Relaxed structures: P63/mmc V2AlC(0001) on P212121 ZnO2H2(001)

10 cells of V2AlC(0001) on 3 of ZnO2H2(001), with [1-100] along [010]; the film is strained by +1.4% and −0.7% in the plane and −0.2% along its normal. The learned potential PET-MAD placed the film on the substrate, for up to three pairs of terminations. DFT then relaxed up to 6 Å on each side of the interface, with the rest of the substrate held and the rest of the film rigid, and the same atoms of each slab alone.

The interface (20 Al, 20 C, 60 H, 60 O, 40 V and 30 Zn atoms), relaxed in r2SCAN+rVV10:
230
Lattice="0 5.0583 0 -14.296 0 0 0 0 46.08" pbc="T T F"
O -10.182 2.112 6.636
O -5.417 2.112 6.636
O -0.651 2.112 6.636
H -14.039 2.001 6.958
H -9.274 2.001 6.958
H -4.508 2.001 6.958
H -10.668 3.343 7.318
H -5.903 3.343 7.318
H -1.137 3.343 7.318
Zn -11.169 0.792 7.442
Zn -6.404 0.792 7.442
Zn -1.639 0.792 7.442
O -11.047 4.066 7.956
O -6.281 4.066 7.956
O -1.516 4.066 7.956
O -12.685 1.563 8.364
O -7.92 1.563 8.364
O -3.155 1.563 8.364
H -13.114 0.875 8.924
H -8.348 0.875 8.924
H -3.583 0.875 8.924
H -9.708 4.262 8.954
H -4.942 4.262 8.954
H -0.177 4.262 8.954
Zn -12.271 3.237 9.247
Zn -7.505 3.237 9.247
Zn -2.74 3.237 9.247
O -13.756 4.454 9.611
O -8.991 4.454 9.611
O -4.226 4.454 9.611
O -11.376 3.112 10.984
O -6.611 3.112 10.984
O -1.846 3.112 10.984
Zn -9.874 4.324 11.347
Zn -5.109 4.324 11.347
Zn -0.344 4.324 11.347
H -10.743 1.645 11.572
H -5.978 1.645 11.572
H -1.213 1.645 11.572
H -12.092 3.228 11.662
H -7.327 3.228 11.662
H -2.562 3.228 11.662
O -10.393 0.943 12.175
O -5.628 0.943 12.175
O -0.863 0.943 12.175
O -13.433 3.472 12.645
O -8.668 3.472 12.645
O -3.903 3.472 12.645
H -11.734 0.699 13.158
H -6.969 0.699 13.158
H -2.203 0.699 13.158
H -13.081 4.183 13.243
H -8.315 4.183 13.243
H -3.55 4.183 13.243
Zn -13.952 1.797 13.474
Zn -9.187 1.797 13.474
Zn -4.421 1.797 13.474
O -12.457 0.576 13.831
O -7.691 0.576 13.831
O -2.926 0.576 13.831
O -10.074 1.953 15.209
O -5.309 1.953 15.209
O -0.543 1.953 15.209
Zn -11.569 0.732 15.566
Zn -6.804 0.732 15.566
Zn -2.039 0.732 15.566
H -10.698 3.404 15.797
H -5.933 3.404 15.797
H -1.167 3.404 15.797
H -14.117 1.83 15.882
H -9.351 1.83 15.882
H -4.586 1.83 15.882
O -11.051 4.115 16.395
O -6.285 4.115 16.395
O -1.52 4.115 16.395
O -12.776 1.586 16.865
O -8.011 1.586 16.865
O -3.245 1.586 16.865
H -9.71 4.359 17.378
H -4.945 4.359 17.378
H -0.179 4.359 17.378
H -13.128 0.875 17.463
H -8.363 0.875 17.463
H -3.598 0.875 17.463
Zn -12.257 3.261 17.694
Zn -7.492 3.261 17.694
Zn -2.727 3.261 17.694
O -13.752 4.482 18.051
O -8.987 4.482 18.051
O -4.222 4.482 18.051
O -11.37 3.106 19.429
O -6.605 3.106 19.429
O -1.839 3.106 19.429
Zn -9.875 4.326 19.786
Zn -5.109 4.326 19.786
Zn -0.344 4.326 19.786
H -10.746 1.654 20.017
H -5.981 1.654 20.017
H -1.215 1.654 20.017
H -12.092 3.228 20.102
H -7.327 3.228 20.102
H -2.562 3.228 20.102
O -10.393 0.943 20.615
O -5.628 0.943 20.615
O -0.863 0.943 20.615
O -13.433 3.472 21.085
O -8.668 3.472 21.085
O -3.903 3.472 21.085
H -11.775 0.714 21.531
H -6.978 0.715 21.629
H -2.221 0.706 21.67
H -13.093 4.192 21.672
H -8.322 4.174 21.687
H -3.562 4.164 21.7
Zn -13.982 1.821 21.907
Zn -9.201 1.804 21.927
Zn -4.435 1.799 21.933
O -12.486 0.586 22.21
O -7.691 0.599 22.307
O -2.927 0.604 22.356
O -0.577 2.161 23.604
O -10.1 1.923 23.659
O -5.321 1.979 23.676
Zn -11.56 0.652 23.897
Zn -6.802 0.744 24.032
Zn -1.996 0.888 24.054
H -14.13 1.984 24.234
H -9.393 1.792 24.338
H -4.592 1.934 24.336
H -10.777 3.423 24.449
H -0.964 3.704 24.399
H -5.932 3.49 24.454
O -11.3 4.091 24.948
O -6.371 4.172 25.013
O -1.28 4.403 25.023
O -12.808 1.563 25.104
O -8.037 1.582 25.323
O -3.133 1.874 25.319
H -13.163 0.911 25.724
H -8.258 0.91 25.998
H -3.449 1.281 26.023
Zn -12.252 2.942 26.344
H -10.943 5.014 26.29
H -5.568 4.951 26.304
H -0.255 4.995 26.324
Zn -7.484 3.18 26.373
Zn -2.336 3.394 26.391
O -14.096 0.232 27.162
O -5.367 0.223 27.22
O -11.015 0.282 27.224
V -12.545 4.465 28.433
V -5.402 1.844 28.509
V -14.014 1.855 28.496
V -11.085 1.855 28.531
V -9.666 4.446 28.495
V -3.965 4.439 28.499
V -1.141 4.445 28.522
V -6.823 4.457 28.515
V -8.251 1.988 28.576
V -2.56 1.984 28.581
C -12.553 1.081 29.577
C -9.669 1.059 29.612
C -6.826 1.081 29.607
C -3.977 1.06 29.602
C -1.126 1.073 29.603
C -13.993 3.58 29.553
C -11.106 3.59 29.559
C -5.397 3.586 29.575
C -8.251 3.594 29.656
C -2.548 3.591 29.669
V -13.96 0.206 30.689
V -11.135 0.206 30.697
V -8.251 0.214 30.705
V -5.4 0.214 30.727
V -2.545 0.216 30.706
V -12.551 2.767 30.666
V -9.702 2.755 30.716
V -6.811 2.756 30.722
V -3.99 2.751 30.72
V -1.094 2.751 30.716
Al -13.977 1.891 32.87
Al -11.118 1.891 32.87
Al -8.259 1.891 32.87
Al -5.4 1.891 32.87
Al -2.541 1.891 32.87
Al -12.548 4.42 32.87
Al -9.688 4.42 32.87
Al -6.829 4.42 32.87
Al -3.97 4.42 32.87
Al -1.111 4.42 32.87
V -13.977 0.216 35.016
V -11.118 0.216 35.016
V -8.259 0.216 35.016
V -5.399 0.216 35.016
V -2.54 0.216 35.016
V -12.547 2.745 35.016
V -9.688 2.745 35.016
V -6.829 2.745 35.016
V -3.97 2.745 35.016
V -1.111 2.745 35.016
C -12.548 1.062 36.144
C -9.689 1.062 36.144
C -6.83 1.062 36.144
C -3.97 1.062 36.144
C -1.111 1.062 36.144
C -13.977 3.591 36.144
C -11.118 3.591 36.144
C -8.259 3.591 36.144
C -5.4 3.591 36.144
C -2.541 3.591 36.144
V -13.977 1.906 37.264
V -11.118 1.906 37.264
V -8.258 1.906 37.264
V -5.399 1.906 37.264
V -2.54 1.906 37.264
V -12.547 4.435 37.264
V -9.688 4.435 37.264
V -6.829 4.435 37.264
V -3.97 4.435 37.264
V -1.11 4.435 37.264
Al -13.976 0.228 39.465
Al -11.117 0.228 39.465
Al -8.258 0.228 39.465
Al -5.399 0.228 39.465
Al -2.539 0.228 39.465
Al -12.547 2.757 39.465
Al -9.687 2.757 39.465
Al -6.828 2.757 39.465
Al -3.969 2.757 39.465
Al -1.11 2.757 39.465

The strained slab of P63/mmc V2AlC(0001) alone (20 Al, 20 C and 40 V atoms), relaxed in r2SCAN+rVV10:
80
Lattice="0 5.0583 0 -14.296 0 0 0 0 24" pbc="T T F"
V -13.974 1.944 6.527
V -11.115 1.944 6.527
V -8.256 1.944 6.527
V -5.397 1.944 6.527
V -2.538 1.944 6.527
V -12.545 4.473 6.527
V -9.685 4.473 6.527
V -6.826 4.473 6.527
V -3.967 4.473 6.527
V -1.108 4.473 6.527
C -12.545 1.093 7.566
C -9.685 1.093 7.566
C -6.826 1.093 7.566
C -3.967 1.093 7.566
C -1.108 1.093 7.566
C -13.974 3.622 7.566
C -11.115 3.622 7.566
C -8.256 3.622 7.566
C -5.397 3.622 7.566
C -2.538 3.622 7.566
V -13.974 0.246 8.71
V -11.115 0.246 8.71
V -8.256 0.246 8.71
V -5.397 0.246 8.71
V -2.537 0.246 8.71
V -12.545 2.775 8.71
V -9.685 2.775 8.71
V -6.826 2.775 8.71
V -3.967 2.775 8.71
V -1.108 2.775 8.71
Al -13.974 1.917 10.873
Al -11.115 1.917 10.873
Al -8.256 1.917 10.873
Al -5.396 1.917 10.873
Al -2.537 1.917 10.873
Al -12.544 4.447 10.873
Al -9.685 4.447 10.873
Al -6.826 4.447 10.873
Al -3.967 4.447 10.873
Al -1.108 4.447 10.873
V -13.974 0.243 13.018
V -11.115 0.243 13.018
V -8.255 0.243 13.018
V -5.396 0.243 13.018
V -2.537 0.243 13.018
V -12.544 2.772 13.018
V -9.685 2.772 13.018
V -6.826 2.772 13.018
V -3.967 2.772 13.018
V -1.107 2.772 13.018
C -12.545 1.089 14.146
C -9.685 1.089 14.146
C -6.826 1.089 14.146
C -3.967 1.089 14.146
C -1.108 1.089 14.146
C -13.974 3.618 14.146
C -11.115 3.618 14.146
C -8.256 3.618 14.146
C -5.397 3.618 14.146
C -2.538 3.618 14.146
V -13.973 1.932 15.266
V -11.114 1.932 15.266
V -8.255 1.932 15.266
V -5.396 1.932 15.266
V -2.537 1.932 15.266
V -12.544 4.461 15.266
V -9.685 4.461 15.266
V -6.826 4.461 15.266
V -3.966 4.461 15.266
V -1.107 4.461 15.266
Al -13.973 0.254 17.467
Al -11.114 0.254 17.467
Al -8.255 0.254 17.467
Al -5.395 0.254 17.467
Al -2.536 0.254 17.467
Al -12.543 2.784 17.467
Al -9.684 2.784 17.467
Al -6.825 2.784 17.467
Al -3.966 2.784 17.467
Al -1.107 2.784 17.467

The strained slab of P63/mmc V2AlC(0001) alone (20 Al, 20 C and 40 V atoms), relaxed in r2SCAN+rVV10:
80
Lattice="0 5.0583 0 -14.296 0 0 0 0 24" pbc="T T F"
Al -12.498 2.139 6.606
Al -9.639 2.139 6.606
Al -6.78 2.139 6.606
Al -3.921 2.139 6.606
Al -1.061 2.139 6.606
Al -13.928 4.668 6.606
Al -11.069 4.668 6.606
Al -8.209 4.668 6.606
Al -5.35 4.668 6.606
Al -2.491 4.668 6.606
V -12.498 0.459 8.745
V -9.639 0.459 8.745
V -6.78 0.459 8.745
V -3.921 0.459 8.745
V -1.062 0.459 8.745
V -13.928 2.988 8.745
V -11.069 2.988 8.745
V -8.21 2.988 8.745
V -5.351 2.988 8.745
V -2.491 2.988 8.745
C -13.928 1.31 9.867
C -11.069 1.31 9.867
C -8.21 1.31 9.867
C -5.351 1.31 9.867
C -2.491 1.31 9.867
C -12.498 3.839 9.867
C -9.639 3.839 9.867
C -6.78 3.839 9.867
C -3.921 3.839 9.867
C -1.062 3.839 9.867
V -12.498 2.16 10.988
V -9.639 2.16 10.988
V -6.78 2.16 10.988
V -3.921 2.16 10.988
V -1.062 2.16 10.988
V -13.928 4.689 10.988
V -11.069 4.689 10.988
V -8.21 4.689 10.988
V -5.35 4.689 10.988
V -2.491 4.689 10.988
Al -12.499 0.488 13.127
Al -9.64 0.488 13.127
Al -6.781 0.488 13.127
Al -3.921 0.488 13.127
Al -1.062 0.488 13.127
Al -13.929 3.017 13.127
Al -11.069 3.017 13.127
Al -8.21 3.017 13.127
Al -5.351 3.017 13.127
Al -2.492 3.017 13.127
V -12.496 2.163 15.277
V -9.637 2.163 15.277
V -6.778 2.163 15.277
V -3.919 2.163 15.277
V -1.06 2.163 15.277
V -13.926 4.692 15.277
V -11.067 4.692 15.277
V -8.208 4.692 15.277
V -5.348 4.692 15.277
V -2.489 4.692 15.277
C -13.928 1.318 16.406
C -11.069 1.318 16.406
C -8.21 1.318 16.406
C -5.351 1.318 16.406
C -2.491 1.318 16.406
C -12.498 3.847 16.406
C -9.639 3.847 16.406
C -6.78 3.847 16.406
C -3.921 3.847 16.406
C -1.062 3.847 16.406
V -12.5 0.471 17.464
V -9.641 0.471 17.464
V -6.782 0.471 17.464
V -3.922 0.471 17.464
V -1.063 0.471 17.464
V -13.93 3 17.464
V -11.07 3 17.464
V -8.211 3 17.464
V -5.352 3 17.464
V -2.493 3 17.464
